Relaxed structures from a DFT study of the reaction PH* → P* + H* (decomposition of an adsorbed fragment; the group's H moves to a surface Ge atom that is bonded to its site) bridging neighbouring atoms of two dimers in one row (Ge and Ge) on otherwise clean Si(001)-2×1, with its top layer of Ge

They can include metastable forms and reference structures, such as a clean host or a free molecule. Learned potentials proposed many of the starting structures, and made any amorphous part.

A slab (Ge16H33PSi96), relaxed in r2SCAN+rVV10 with the first 64 atoms held:
146
Lattice="15.3748 0 0 0 15.3748 0 0 0 22.5" pbc="T T F"
H 1.922 0.789 6
H 5.766 0.789 6
H 9.609 0.789 6
H 13.453 0.789 6
H 1.922 3.055 6
H 5.766 3.055 6
H 9.609 3.055 6
H 13.453 3.055 6
H 1.922 4.633 6
H 5.766 4.633 6
H 9.609 4.633 6
H 13.453 4.633 6
H 1.922 6.899 6
H 5.766 6.899 6
H 9.609 6.899 6
H 13.453 6.899 6
H 1.922 8.476 6
H 5.766 8.476 6
H 9.609 8.476 6
H 13.453 8.476 6
H 1.922 10.742 6
H 5.766 10.742 6
H 9.609 10.742 6
H 13.453 10.742 6
H 1.922 12.32 6
H 5.766 12.32 6
H 9.609 12.32 6
H 13.453 12.32 6
H 1.922 14.586 6
H 5.766 14.586 6
H 9.609 14.586 6
H 13.453 14.586 6
Si 1.922 1.922 6.968
Si 5.766 1.922 6.968
Si 9.609 1.922 6.968
Si 13.453 1.922 6.968
Si 1.922 5.766 6.968
Si 5.766 5.766 6.968
Si 9.609 5.766 6.968
Si 13.453 5.766 6.968
Si 1.922 9.609 6.968
Si 5.766 9.609 6.968
Si 9.609 9.609 6.968
Si 13.453 9.609 6.968
Si 1.922 13.453 6.968
Si 5.766 13.453 6.968
Si 9.609 13.453 6.968
Si 13.453 13.453 6.968
Si 0 1.922 8.327
Si 3.844 1.922 8.327
Si 7.687 1.922 8.327
Si 11.531 1.922 8.327
Si 0 5.766 8.327
Si 3.844 5.766 8.327
Si 7.687 5.766 8.327
Si 11.531 5.766 8.327
Si 0 9.609 8.327
Si 3.844 9.609 8.327
Si 7.687 9.609 8.327
Si 11.531 9.609 8.327
Si 0 13.453 8.327
Si 3.844 13.453 8.327
Si 7.687 13.453 8.327
Si 11.531 13.453 8.327
Si 3.86 0 9.69
Si 7.641 -0.001 9.69
Si 15.321 0 9.683
Si 3.891 3.845 9.686
Si 7.675 3.843 9.684
Si 11.572 3.846 9.692
Si 15.352 3.844 9.686
Si 3.85 7.683 9.675
Si 7.656 7.69 9.681
Si 11.565 7.685 9.678
Si 15.327 7.686 9.682
Si 3.881 11.537 9.671
Si 7.682 11.53 9.682
Si 11.58 11.531 9.689
Si 15.355 11.531 9.683
Si 11.537 15.372 9.69
Si 1.896 0.002 10.964
Si 1.939 3.843 10.962
Si 9.619 3.843 10.981
Si 1.901 7.685 10.964
Si 9.609 7.671 10.96
Si 1.94 11.534 10.96
Si 9.63 11.522 10.982
Si 9.582 15.358 10.986
Si 5.748 0.005 11.13
Si 13.427 0 11.119
Si 5.793 3.841 11.117
Si 13.469 3.851 11.128
Si 5.744 7.677 11.086
Si 13.444 7.685 11.124
Si 13.478 11.526 11.125
Si 5.777 11.558 11.085
Si 1.919 1.924 12.302
Si 9.613 1.914 12.309
Si 1.913 5.763 12.301
Si 9.655 5.768 12.312
Si 1.939 9.612 12.295
Si 9.816 9.579 12.283
Si 9.59 13.436 12.336
Si 1.914 13.453 12.3
Si 5.704 9.617 12.431
Si 5.771 1.93 12.53
Si 13.446 1.921 12.515
Si 5.739 5.776 12.504
Si 13.421 5.767 12.529
Si 13.465 9.607 12.52
Si 5.761 13.451 12.525
Si 13.443 13.453 12.511
Si 7.793 9.674 13.508
Si 0.068 1.796 13.792
Si 7.772 1.804 13.806
Si 11.457 2.041 13.804
Si 3.768 2.058 13.795
Si 3.758 5.634 13.794
Si 7.743 5.818 13.775
Si 11.437 5.788 13.829
Si 0.059 5.897 13.786
Si 0.091 9.481 13.781
Si 3.776 9.748 13.804
Si 3.762 13.33 13.789
Si 11.46 13.303 13.803
Si 0.064 13.582 13.792
Si 7.744 13.593 13.828
Si 11.525 9.597 13.857
Ge 2.904 0.007 14.602
Ge 0.923 3.849 14.603
Ge 2.908 7.689 14.602
Ge 0.934 11.534 14.603
Ge 10.601 15.357 14.607
Ge 8.724 3.822 14.651
Ge 8.776 7.728 14.825
Ge 8.665 11.567 14.76
Ge 0.522 0.002 15.403
Ge 8.218 0.014 15.427
Ge 3.308 3.845 15.412
Ge 11.091 3.89 15.37
Ge 0.527 7.691 15.401
Ge 11.217 7.688 15.364
Ge 3.323 11.547 15.413
Ge 11.113 11.47 15.399
H 6.273 9.475 15.699
P 7.687 9.577 15.896

A slab (Ge16H33PSi96), relaxed in r2SCAN+rVV10 with the first 64 atoms held:
146
Lattice="15.3748 0 0 0 15.3748 0 0 0 22.5" pbc="T T F"
H 1.922 0.789 6
H 5.766 0.789 6
H 9.609 0.789 6
H 13.453 0.789 6
H 1.922 3.055 6
H 5.766 3.055 6
H 9.609 3.055 6
H 13.453 3.055 6
H 1.922 4.633 6
H 5.766 4.633 6
H 9.609 4.633 6
H 13.453 4.633 6
H 1.922 6.899 6
H 5.766 6.899 6
H 9.609 6.899 6
H 13.453 6.899 6
H 1.922 8.476 6
H 5.766 8.476 6
H 9.609 8.476 6
H 13.453 8.476 6
H 1.922 10.742 6
H 5.766 10.742 6
H 9.609 10.742 6
H 13.453 10.742 6
H 1.922 12.32 6
H 5.766 12.32 6
H 9.609 12.32 6
H 13.453 12.32 6
H 1.922 14.586 6
H 5.766 14.586 6
H 9.609 14.586 6
H 13.453 14.586 6
Si 1.922 1.922 6.968
Si 5.766 1.922 6.968
Si 9.609 1.922 6.968
Si 13.453 1.922 6.968
Si 1.922 5.766 6.968
Si 5.766 5.766 6.968
Si 9.609 5.766 6.968
Si 13.453 5.766 6.968
Si 1.922 9.609 6.968
Si 5.766 9.609 6.968
Si 9.609 9.609 6.968
Si 13.453 9.609 6.968
Si 1.922 13.453 6.968
Si 5.766 13.453 6.968
Si 9.609 13.453 6.968
Si 13.453 13.453 6.968
Si 0 1.922 8.327
Si 3.844 1.922 8.327
Si 7.687 1.922 8.327
Si 11.531 1.922 8.327
Si 0 5.766 8.327
Si 3.844 5.766 8.327
Si 7.687 5.766 8.327
Si 11.531 5.766 8.327
Si 0 9.609 8.327
Si 3.844 9.609 8.327
Si 7.687 9.609 8.327
Si 11.531 9.609 8.327
Si 0 13.453 8.327
Si 3.844 13.453 8.327
Si 7.687 13.453 8.327
Si 11.531 13.453 8.327
Si 3.863 0.001 9.686
Si 7.643 0.001 9.689
Si 11.545 0.002 9.682
Si 15.329 0.002 9.681
Si 3.89 3.844 9.683
Si 7.668 3.839 9.673
Si 11.584 3.841 9.678
Si 15.356 3.845 9.688
Si 3.863 7.687 9.687
Si 7.654 7.688 9.693
Si 11.547 7.687 9.684
Si 15.327 7.685 9.684
Si 3.887 11.534 9.679
Si 7.668 11.53 9.682
Si 11.567 11.529 9.689
Si 15.359 11.533 9.682
Si 9.626 3.828 10.937
Si 1.902 0.002 10.963
Si 1.942 3.846 10.965
Si 1.902 7.687 10.965
Si 9.603 7.685 10.986
Si 1.941 11.534 10.963
Si 9.615 11.515 10.976
Si 9.594 15.366 10.972
Si 5.747 0.003 11.125
Si 13.433 0.01 11.109
Si 5.788 3.843 11.112
Si 13.47 3.849 11.127
Si 5.754 7.693 11.121
Si 13.431 7.682 11.118
Si 5.779 11.549 11.108
Si 13.47 11.538 11.11
Si 1.923 1.923 12.3
Si 9.616 1.923 12.3
Si 9.641 5.735 12.273
Si 1.919 5.767 12.303
Si 1.92 9.611 12.298
Si 9.612 9.593 12.336
Si 9.581 13.44 12.295
Si 1.923 13.456 12.3
Si 5.767 1.931 12.518
Si 13.453 1.922 12.518
Si 5.757 5.764 12.509
Si 13.432 5.767 12.533
Si 5.745 9.628 12.496
Si 13.468 9.617 12.496
Si 5.776 13.46 12.524
Si 13.466 13.464 12.499
Si 7.786 5.765 13.747
Si 11.456 13.42 13.748
Si 0.075 1.795 13.793
Si 7.767 1.801 13.794
Si 3.771 2.057 13.795
Si 11.463 2.065 13.807
Si 3.767 5.64 13.798
Si 11.413 5.624 13.8
Si 0.065 5.898 13.794
Si 0.074 9.482 13.789
Si 11.478 9.639 13.769
Si 3.765 9.75 13.791
Si 7.735 9.658 13.764
Si 3.774 13.328 13.788
Si 0.075 13.587 13.792
Si 7.776 13.551 13.797
Ge 2.912 0.003 14.601
Ge 10.534 0.048 14.616
Ge 0.931 3.848 14.603
Ge 2.91 7.696 14.603
Ge 0.933 11.534 14.601
Ge 8.697 3.791 14.661
Ge 8.215 7.71 15.041
Ge 10.96 7.652 14.967
Ge 8.328 11.582 15.032
Ge 10.825 11.531 15.066
Ge 0.529 0.004 15.407
Ge 3.314 3.847 15.41
Ge 0.524 7.691 15.407
Ge 3.316 11.54 15.407
Ge 8.161 15.37 15.391
Ge 11.078 3.848 15.451
H 11.412 11.573 16.481
P 9.654 8.102 16.742

A slab (Ge16H35PSi96), relaxed in r2SCAN+rVV10 with the first 64 atoms held:
148
Lattice="15.3748 0 0 0 15.3748 0 0 0 22.5" pbc="T T F"
H 1.922 0.789 6
H 5.766 0.789 6
H 9.609 0.789 6
H 13.453 0.789 6
H 1.922 3.055 6
H 5.766 3.055 6
H 9.609 3.055 6
H 13.453 3.055 6
H 1.922 4.633 6
H 5.766 4.633 6
H 9.609 4.633 6
H 13.453 4.633 6
H 1.922 6.899 6
H 5.766 6.899 6
H 9.609 6.899 6
H 13.453 6.899 6
H 1.922 8.476 6
H 5.766 8.476 6
H 9.609 8.476 6
H 13.453 8.476 6
H 1.922 10.742 6
H 5.766 10.742 6
H 9.609 10.742 6
H 13.453 10.742 6
H 1.922 12.32 6
H 5.766 12.32 6
H 9.609 12.32 6
H 13.453 12.32 6
H 1.922 14.586 6
H 5.766 14.586 6
H 9.609 14.586 6
H 13.453 14.586 6
Si 1.922 1.922 6.968
Si 5.766 1.922 6.968
Si 9.609 1.922 6.968
Si 13.453 1.922 6.968
Si 1.922 5.766 6.968
Si 5.766 5.766 6.968
Si 9.609 5.766 6.968
Si 13.453 5.766 6.968
Si 1.922 9.609 6.968
Si 5.766 9.609 6.968
Si 9.609 9.609 6.968
Si 13.453 9.609 6.968
Si 1.922 13.453 6.968
Si 5.766 13.453 6.968
Si 9.609 13.453 6.968
Si 13.453 13.453 6.968
Si 0 1.922 8.327
Si 3.844 1.922 8.327
Si 7.687 1.922 8.327
Si 11.531 1.922 8.327
Si 0 5.766 8.327
Si 3.844 5.766 8.327
Si 7.687 5.766 8.327
Si 11.531 5.766 8.327
Si 0 9.609 8.327
Si 3.844 9.609 8.327
Si 7.687 9.609 8.327
Si 11.531 9.609 8.327
Si 0 13.453 8.327
Si 3.844 13.453 8.327
Si 7.687 13.453 8.327
Si 11.531 13.453 8.327
Si 15.318 0 9.686
Si 3.892 3.846 9.692
Si 7.669 3.844 9.691
Si 15.344 3.845 9.692
Si 11.554 3.851 9.706
Si 3.855 7.68 9.676
Si 7.645 7.683 9.674
Si 11.574 7.669 9.662
Si 15.333 7.684 9.682
Si 3.888 11.54 9.673
Si 7.672 11.537 9.671
Si 11.603 11.548 9.661
Si 15.368 11.533 9.684
Si 3.865 15.371 9.697
Si 7.638 15.373 9.696
Si 11.522 15.368 9.701
Si 9.618 7.639 10.912
Si 9.651 11.575 10.907
Si 1.896 0.002 10.964
Si 1.934 3.844 10.963
Si 9.599 3.862 11.013
Si 1.905 7.687 10.966
Si 1.95 11.533 10.966
Si 9.567 15.351 11.015
Si 13.418 0.003 11.123
Si 5.792 3.847 11.135
Si 13.455 3.851 11.139
Si 5.742 7.67 11.096
Si 13.443 7.672 11.115
Si 13.483 11.535 11.112
Si 5.778 11.558 11.095
Si 5.752 15.365 11.148
Si 9.743 9.609 12.094
Si 1.913 1.923 12.302
Si 9.592 1.919 12.329
Si 1.906 5.764 12.301
Si 1.953 9.61 12.304
Si 1.913 13.455 12.301
Si 9.583 5.796 12.362
Si 5.75 9.613 12.427
Si 9.537 13.412 12.358
Si 5.762 1.924 12.534
Si 13.436 1.92 12.53
Si 5.759 5.777 12.539
Si 13.414 5.77 12.548
Si 13.497 9.606 12.488
Si 13.45 13.452 12.516
Si 5.783 13.439 12.561
Si 7.872 9.626 13.397
Si 11.471 9.603 13.683
Si 0.064 1.793 13.797
Si 7.751 1.799 13.829
Si 3.759 2.056 13.799
Si 11.443 2.055 13.824
Si 3.753 5.637 13.79
Si 11.4 5.701 13.837
Si 0.058 5.898 13.796
Si 0.099 9.478 13.786
Si 3.809 9.742 13.798
Si 3.762 13.326 13.791
Si 11.436 13.403 13.778
Si 0.069 13.581 13.8
Si 7.718 5.89 13.899
Si 7.748 13.459 13.93
Ge 2.903 0.001 14.607
Ge 0.922 3.847 14.606
Ge 2.921 7.697 14.601
Ge 0.943 11.53 14.605
Ge 10.525 0.034 14.65
Ge 8.654 3.834 14.681
Ge 10.875 7.721 15.004
Ge 8.392 7.977 15.008
Ge 8.323 11.305 14.998
Ge 10.814 11.46 15.016
Ge 0.521 0.002 15.41
Ge 3.305 3.848 15.412
Ge 11.037 3.866 15.423
Ge 0.538 7.691 15.406
Ge 3.328 11.536 15.407
Ge 8.161 15.358 15.441
H 6.356 9.614 16.244
H 11.413 7.818 16.44
H 11.404 11.429 16.433
P 7.711 9.627 16.698

A slab (Ge16H33PSi96), relaxed in r2SCAN+rVV10 with the first 64 atoms held:
146
Lattice="15.3748 0 0 0 15.3748 0 0 0 22.5" pbc="T T F"
H 1.922 0.789 6
H 5.766 0.789 6
H 9.609 0.789 6
H 13.453 0.789 6
H 1.922 3.055 6
H 5.766 3.055 6
H 9.609 3.055 6
H 13.453 3.055 6
H 1.922 4.633 6
H 5.766 4.633 6
H 9.609 4.633 6
H 13.453 4.633 6
H 1.922 6.899 6
H 5.766 6.899 6
H 9.609 6.899 6
H 13.453 6.899 6
H 1.922 8.476 6
H 5.766 8.476 6
H 9.609 8.476 6
H 13.453 8.476 6
H 1.922 10.742 6
H 5.766 10.742 6
H 9.609 10.742 6
H 13.453 10.742 6
H 1.922 12.32 6
H 5.766 12.32 6
H 9.609 12.32 6
H 13.453 12.32 6
H 1.922 14.586 6
H 5.766 14.586 6
H 9.609 14.586 6
H 13.453 14.586 6
Si 1.922 1.922 6.968
Si 5.766 1.922 6.968
Si 9.609 1.922 6.968
Si 13.453 1.922 6.968
Si 1.922 5.766 6.968
Si 5.766 5.766 6.968
Si 9.609 5.766 6.968
Si 13.453 5.766 6.968
Si 1.922 9.609 6.968
Si 5.766 9.609 6.968
Si 9.609 9.609 6.968
Si 13.453 9.609 6.968
Si 1.922 13.453 6.968
Si 5.766 13.453 6.968
Si 9.609 13.453 6.968
Si 13.453 13.453 6.968
Si 0 1.922 8.327
Si 3.844 1.922 8.327
Si 7.687 1.922 8.327
Si 11.531 1.922 8.327
Si 0 5.766 8.327
Si 3.844 5.766 8.327
Si 7.687 5.766 8.327
Si 11.531 5.766 8.327
Si 0 9.609 8.327
Si 3.844 9.609 8.327
Si 7.687 9.609 8.327
Si 11.531 9.609 8.327
Si 0 13.453 8.327
Si 3.844 13.453 8.327
Si 7.687 13.453 8.327
Si 11.531 13.453 8.327
Si 15.32 0 9.684
Si 3.891 3.846 9.691
Si 7.667 3.846 9.69
Si 15.345 3.844 9.69
Si 11.552 3.852 9.707
Si 3.854 7.679 9.674
Si 7.648 7.684 9.678
Si 11.573 7.67 9.663
Si 15.334 7.683 9.681
Si 3.889 11.541 9.672
Si 7.677 11.537 9.676
Si 11.602 11.548 9.664
Si 15.369 11.533 9.682
Si 3.864 15.372 9.695
Si 7.637 15.372 9.695
Si 11.52 15.367 9.702
Si 9.622 7.646 10.922
Si 9.656 11.582 10.921
Si 1.896 0.002 10.964
Si 1.934 3.843 10.963
Si 9.597 3.865 11.014
Si 1.905 7.687 10.965
Si 1.951 11.533 10.965
Si 9.564 15.348 11.015
Si 13.42 0.003 11.119
Si 5.79 3.845 11.133
Si 13.457 3.846 11.134
Si 5.739 7.666 11.093
Si 13.444 7.671 11.113
Si 13.485 11.535 11.11
Si 5.778 11.56 11.093
Si 5.75 15.365 11.146
Si 9.738 9.616 12.115
Si 1.912 1.923 12.302
Si 9.589 1.92 12.321
Si 1.907 5.764 12.3
Si 1.953 9.61 12.301
Si 1.915 13.455 12.3
Si 9.578 5.805 12.372
Si 5.737 9.612 12.418
Si 9.535 13.414 12.378
Si 5.761 1.923 12.531
Si 13.437 1.917 12.526
Si 5.754 5.773 12.536
Si 13.424 5.765 12.541
Si 13.505 9.605 12.483
Si 13.46 13.453 12.511
Si 5.781 13.441 12.561
Si 7.849 9.631 13.393
Si 11.496 9.601 13.696
Si 0.064 1.793 13.796
Si 7.75 1.794 13.823
Si 11.439 2.039 13.809
Si 3.759 2.053 13.797
Si 3.752 5.634 13.791
Si 11.417 5.672 13.829
Si 0.06 5.897 13.796
Si 0.102 9.478 13.784
Si 3.805 9.74 13.796
Si 3.762 13.325 13.791
Si 11.457 13.397 13.782
Si 0.073 13.582 13.8
Si 7.707 5.889 13.904
Si 7.738 13.466 13.937
Ge 2.902 0 14.607
Ge 10.536 0.017 14.647
Ge 0.922 3.846 14.606
Ge 2.919 7.694 14.601
Ge 0.944 11.531 14.604
Ge 8.651 3.83 14.672
Ge 10.861 7.701 14.967
Ge 8.371 7.981 15.002
Ge 8.291 11.307 14.996
Ge 10.802 11.462 15.013
Ge 0.52 0.002 15.41
Ge 3.305 3.845 15.411
Ge 11.034 3.843 15.411
Ge 0.535 7.692 15.407
Ge 3.329 11.534 15.407
Ge 8.168 15.362 15.445
H 6.339 9.603 16.248
P 7.696 9.626 16.699

A slab (Ge16H33PSi96), relaxed in r2SCAN+rVV10 with the first 64 atoms held:
146
Lattice="15.3748 0 0 0 15.3748 0 0 0 22.5" pbc="T T F"
H 1.922 0.789 6
H 5.766 0.789 6
H 9.609 0.789 6
H 13.453 0.789 6
H 1.922 3.055 6
H 5.766 3.055 6
H 9.609 3.055 6
H 13.453 3.055 6
H 1.922 4.633 6
H 5.766 4.633 6
H 9.609 4.633 6
H 13.453 4.633 6
H 1.922 6.899 6
H 5.766 6.899 6
H 9.609 6.899 6
H 13.453 6.899 6
H 1.922 8.476 6
H 5.766 8.476 6
H 9.609 8.476 6
H 13.453 8.476 6
H 1.922 10.742 6
H 5.766 10.742 6
H 9.609 10.742 6
H 13.453 10.742 6
H 1.922 12.32 6
H 5.766 12.32 6
H 9.609 12.32 6
H 13.453 12.32 6
H 1.922 14.586 6
H 5.766 14.586 6
H 9.609 14.586 6
H 13.453 14.586 6
Si 1.922 1.922 6.968
Si 5.766 1.922 6.968
Si 9.609 1.922 6.968
Si 13.453 1.922 6.968
Si 1.922 5.766 6.968
Si 5.766 5.766 6.968
Si 9.609 5.766 6.968
Si 13.453 5.766 6.968
Si 1.922 9.609 6.968
Si 5.766 9.609 6.968
Si 9.609 9.609 6.968
Si 13.453 9.609 6.968
Si 1.922 13.453 6.968
Si 5.766 13.453 6.968
Si 9.609 13.453 6.968
Si 13.453 13.453 6.968
Si 0 1.922 8.327
Si 3.844 1.922 8.327
Si 7.687 1.922 8.327
Si 11.531 1.922 8.327
Si 0 5.766 8.327
Si 3.844 5.766 8.327
Si 7.687 5.766 8.327
Si 11.531 5.766 8.327
Si 0 9.609 8.327
Si 3.844 9.609 8.327
Si 7.687 9.609 8.327
Si 11.531 9.609 8.327
Si 0 13.453 8.327
Si 3.844 13.453 8.327
Si 7.687 13.453 8.327
Si 11.531 13.453 8.327
Si 15.328 0.001 9.683
Si 3.897 3.845 9.69
Si 7.673 3.845 9.687
Si 11.567 3.848 9.696
Si 15.356 3.843 9.684
Si 3.836 7.677 9.665
Si 7.654 7.688 9.683
Si 11.547 7.687 9.684
Si 15.323 7.685 9.681
Si 3.877 11.54 9.666
Si 7.681 11.532 9.678
Si 11.584 11.532 9.682
Si 15.363 11.533 9.678
Si 3.871 15.37 9.696
Si 7.646 15.373 9.695
Si 11.537 15.373 9.693
Si 1.904 0 10.964
Si 1.941 3.842 10.963
Si 9.612 3.86 10.992
Si 1.895 7.685 10.965
Si 9.598 7.709 10.985
Si 1.943 11.534 10.962
Si 9.635 11.547 10.966
Si 9.584 15.364 10.998
Si 13.432 0.005 11.115
Si 5.798 3.835 11.131
Si 13.473 3.844 11.122
Si 5.726 7.654 11.063
Si 13.434 7.683 11.117
Si 13.487 11.538 11.109
Si 5.772 11.559 11.072
Si 5.761 15.356 11.146
Si 1.924 1.922 12.3
Si 9.611 1.927 12.319
Si 1.916 5.762 12.3
Si 9.621 5.793 12.329
Si 1.937 9.611 12.296
Si 9.73 9.644 12.305
Si 9.595 13.436 12.341
Si 1.928 13.453 12.303
Si 5.675 9.6 12.369
Si 5.775 1.913 12.534
Si 13.451 1.922 12.519
Si 5.748 5.775 12.519
Si 13.444 5.76 12.52
Si 13.486 9.616 12.493
Si 13.459 13.46 12.505
Si 5.793 13.421 12.553
Si 7.698 9.552 13.512
Si 0.075 1.793 13.792
Si 7.768 1.761 13.821
Si 3.769 2.043 13.795
Si 11.459 2.045 13.81
Si 3.759 5.627 13.796
Si 11.445 5.673 13.803
Si 7.74 5.834 13.826
Si 0.068 5.895 13.793
Si 0.091 9.485 13.781
Si 3.784 9.734 13.788
Si 11.526 9.736 13.793
Si 3.777 13.31 13.796
Si 11.477 13.317 13.789
Si 0.075 13.582 13.79
Si 7.791 13.45 13.87
Ge 0.932 3.844 14.605
Ge 2.915 7.686 14.597
Ge 0.943 11.534 14.602
Ge 2.914 15.362 14.603
Ge 10.602 15.358 14.609
Ge 8.677 3.793 14.669
Ge 8.718 11.431 14.925
Ge 11.067 7.717 14.97
Ge 8.585 7.784 14.998
Ge 3.315 3.834 15.412
Ge 11.062 3.857 15.414
Ge 0.532 7.695 15.401
Ge 3.334 11.521 15.411
Ge 11.181 11.518 15.423
Ge 8.228 15.321 15.421
Ge 0.531 15.373 15.403
P 7.392 9.664 15.752
H 11.495 7.721 16.446

A slab (Ge16H33PSi96), relaxed in r2SCAN+rVV10 with the first 64 atoms held:
146
Lattice="15.3748 0 0 0 15.3748 0 0 0 22.5" pbc="T T F"
H 1.922 0.789 6
H 5.766 0.789 6
H 9.609 0.789 6
H 13.453 0.789 6
H 1.922 3.055 6
H 5.766 3.055 6
H 9.609 3.055 6
H 13.453 3.055 6
H 1.922 4.633 6
H 5.766 4.633 6
H 9.609 4.633 6
H 13.453 4.633 6
H 1.922 6.899 6
H 5.766 6.899 6
H 9.609 6.899 6
H 13.453 6.899 6
H 1.922 8.476 6
H 5.766 8.476 6
H 9.609 8.476 6
H 13.453 8.476 6
H 1.922 10.742 6
H 5.766 10.742 6
H 9.609 10.742 6
H 13.453 10.742 6
H 1.922 12.32 6
H 5.766 12.32 6
H 9.609 12.32 6
H 13.453 12.32 6
H 1.922 14.586 6
H 5.766 14.586 6
H 9.609 14.586 6
H 13.453 14.586 6
Si 1.922 1.922 6.968
Si 5.766 1.922 6.968
Si 9.609 1.922 6.968
Si 13.453 1.922 6.968
Si 1.922 5.766 6.968
Si 5.766 5.766 6.968
Si 9.609 5.766 6.968
Si 13.453 5.766 6.968
Si 1.922 9.609 6.968
Si 5.766 9.609 6.968
Si 9.609 9.609 6.968
Si 13.453 9.609 6.968
Si 1.922 13.453 6.968
Si 5.766 13.453 6.968
Si 9.609 13.453 6.968
Si 13.453 13.453 6.968
Si 0 1.922 8.327
Si 3.844 1.922 8.327
Si 7.687 1.922 8.327
Si 11.531 1.922 8.327
Si 0 5.766 8.327
Si 3.844 5.766 8.327
Si 7.687 5.766 8.327
Si 11.531 5.766 8.327
Si 0 9.609 8.327
Si 3.844 9.609 8.327
Si 7.687 9.609 8.327
Si 11.531 9.609 8.327
Si 0 13.453 8.327
Si 3.844 13.453 8.327
Si 7.687 13.453 8.327
Si 11.531 13.453 8.327
Si 3.87 -0.001 9.694
Si 15.331 0.002 9.68
Si 3.902 3.848 9.692
Si 7.682 3.844 9.692
Si 11.572 3.847 9.698
Si 15.357 3.844 9.688
Si 3.843 7.679 9.67
Si 7.652 7.688 9.679
Si 11.556 7.683 9.68
Si 15.33 7.684 9.678
Si 3.867 11.543 9.663
Si 7.675 11.53 9.678
Si 11.567 11.53 9.689
Si 15.353 11.532 9.682
Si 7.644 15.373 9.693
Si 11.538 15.37 9.69
Si 1.905 0.005 10.964
Si 1.946 3.846 10.963
Si 9.624 3.849 11.001
Si 1.899 7.686 10.966
Si 9.601 7.662 10.965
Si 1.934 11.536 10.962
Si 9.619 11.498 10.986
Si 9.584 15.349 10.993
Si 5.759 0.003 11.142
Si 13.436 0.011 11.108
Si 5.805 3.857 11.134
Si 13.473 3.85 11.13
Si 5.734 7.668 11.073
Si 13.446 7.673 11.111
Si 13.469 11.527 11.116
Si 5.761 11.574 11.063
Si 1.925 1.925 12.301
Si 9.611 1.906 12.318
Si 1.925 5.765 12.303
Si 9.653 5.776 12.344
Si 1.934 9.614 12.296
Si 9.725 9.56 12.305
Si 9.567 13.413 12.328
Si 1.921 13.456 12.298
Si 5.672 9.627 12.369
Si 5.777 1.936 12.534
Si 13.454 1.921 12.519
Si 5.774 5.795 12.533
Si 13.433 5.765 12.532
Si 13.483 9.599 12.494
Si 5.772 13.444 12.54
Si 13.476 13.463 12.491
Si 7.694 9.68 13.511
Si 11.472 13.424 13.742
Si 0.078 1.798 13.794
Si 7.775 1.828 13.817
Si 3.773 2.059 13.798
Si 11.464 2.059 13.811
Si 3.773 5.641 13.795
Si 11.454 5.79 13.839
Si 0.07 5.9 13.788
Si 7.773 5.911 13.844
Si 0.089 9.478 13.784
Si 11.524 9.466 13.792
Si 3.782 9.746 13.788
Si 3.765 13.326 13.791
Si 0.079 13.586 13.795
Si 7.761 13.533 13.864
Ge 2.913 0.006 14.603
Ge 10.551 0.042 14.641
Ge 0.933 3.853 14.603
Ge 2.92 7.695 14.6
Ge 0.94 11.53 14.597
Ge 8.71 3.868 14.654
Ge 8.798 7.834 14.978
Ge 8.503 11.48 14.958
Ge 10.979 11.456 14.989
Ge 0.532 0.005 15.407
Ge 8.177 0.011 15.432
Ge 3.317 3.85 15.411
Ge 11.083 3.899 15.371
Ge 0.535 7.691 15.405
Ge 11.258 7.662 15.404
Ge 3.328 11.534 15.407
P 7.396 9.538 15.751
H 11.455 11.514 16.447
